Relaxed structures: MgY3N

One point defect at a time was put into MgY3N: N vacancy; Y vacancy; Mg-on-Y antisite. The perfect cell has 40 atoms. Its lattice was held, and the atoms relaxed.

A neutral N vacancy in MgY3N (Pm-3m), 40-atom cell, relaxed in r2SCAN:
{"group": "Pm-3m", "cell": {"a": 9.76}, "sites": [["Mg", "8g", 0.2495, 0.2495, 0.2495], ["N", "1b", 0.5, 0.5, 0.5], ["N", "3c", 0, 0.5, 0.5], ["N", "3d", 0, 0, 0.5], ["Y", "6e", 0, 0, 0.2599], ["Y", "6f", 0.2503, 0.5, 0.5], ["Y", "12h", 0, 0.2518, 0.5]]}

A neutral N vacancy in MgY3N (Pm-3m), 40-atom cell, relaxed in PBEsol:
{"group": "Pm-3m", "cell": {"a": 9.646}, "sites": [["Mg", "8g", 0.2497, 0.2497, 0.2497], ["N", "1b", 0.5, 0.5, 0.5], ["N", "3c", 0, 0.5, 0.5], ["N", "3d", 0, 0, 0.5], ["Y", "6e", 0, 0, 0.2595], ["Y", "6f", 0.2503, 0.5, 0.5], ["Y", "12h", 0, 0.2517, 0.5]]}

A neutral Y vacancy in MgY3N (Pm-3m), 40-atom cell, relaxed in r2SCAN:
{"group": "P4/mmm", "cell": {"a": 9.76, "c": 9.76}, "sites": [["Mg", "4j", 0.2567, 0.2567, 0], ["Mg", "4k", 0.2492, 0.2492, 0.5], ["N", "2g", 0, 0, 0.2653], ["N", "2h", 0.5, 0.5, 0.2512], ["N", "4i", 0, 0.5, 0.2495], ["Y", "1b", 0, 0, 0.5], ["Y", "1c", 0.5, 0.5, 0], ["Y", "1d", 0.5, 0.5, 0.5], ["Y", "2e", 0, 0.5, 0.5], ["Y", "2f", 0, 0.5, 0], ["Y", "8s", 0, 0.2441, 0.2395], ["Y", "8t", 0.249, 0.5, 0.2508]]}

A neutral Y vacancy in MgY3N (Pm-3m), 40-atom cell, relaxed in PBEsol:
{"group": "P4/mmm", "cell": {"a": 9.646, "c": 9.646}, "sites": [["Mg", "4j", 0.2567, 0.2567, 0], ["Mg", "4k", 0.2488, 0.2488, 0.5], ["N", "2g", 0, 0, 0.2647], ["N", "2h", 0.5, 0.5, 0.251], ["N", "4i", 0, 0.5, 0.2496], ["Y", "1b", 0, 0, 0.5], ["Y", "1c", 0.5, 0.5, 0], ["Y", "1d", 0.5, 0.5, 0.5], ["Y", "2e", 0, 0.5, 0.5], ["Y", "2f", 0, 0.5, 0], ["Y", "8s", 0, 0.2453, 0.2401], ["Y", "8t", 0.2494, 0.5, 0.251]]}

A neutral Mg-on-Y antisite in MgY3N (Pm-3m), 40-atom cell, relaxed in r2SCAN:
{"group": "P4/mmm", "cell": {"a": 9.76, "c": 9.76}, "sites": [["Mg", "1a", 0, 0, 0], ["Mg", "4j", 0.2509, 0.2509, 0], ["Mg", "4k", 0.2493, 0.2493, 0.5], ["N", "2g", 0, 0, 0.2546], ["N", "2h", 0.5, 0.5, 0.25], ["N", "4i", 0, 0.5, 0.25], ["Y", "1b", 0, 0, 0.5], ["Y", "1c", 0.5, 0.5, 0], ["Y", "1d", 0.5, 0.5, 0.5], ["Y", "2e", 0, 0.5, 0.5], ["Y", "2f", 0, 0.5, 0], ["Y", "8s", 0, 0.2476, 0.2454], ["Y", "8t", 0.2493, 0.5, 0.251]]}

A neutral Mg-on-Y antisite in MgY3N (Pm-3m), 40-atom cell, relaxed in PBEsol:
{"group": "P4/mmm", "cell": {"a": 9.646, "c": 9.646}, "sites": [["Mg", "1a", 0, 0, 0], ["Mg", "4j", 0.2508, 0.2508, 0], ["Mg", "4k", 0.2493, 0.2493, 0.5], ["N", "2g", 0, 0, 0.2547], ["N", "2h", 0.5, 0.5, 0.2502], ["N", "4i", 0, 0.5, 0.2503], ["Y", "1b", 0, 0, 0.5], ["Y", "1c", 0.5, 0.5, 0], ["Y", "1d", 0.5, 0.5, 0.5], ["Y", "2e", 0, 0.5, 0.5], ["Y", "2f", 0, 0.5, 0], ["Y", "8s", 0, 0.2482, 0.2458], ["Y", "8t", 0.2495, 0.5, 0.2506]]}
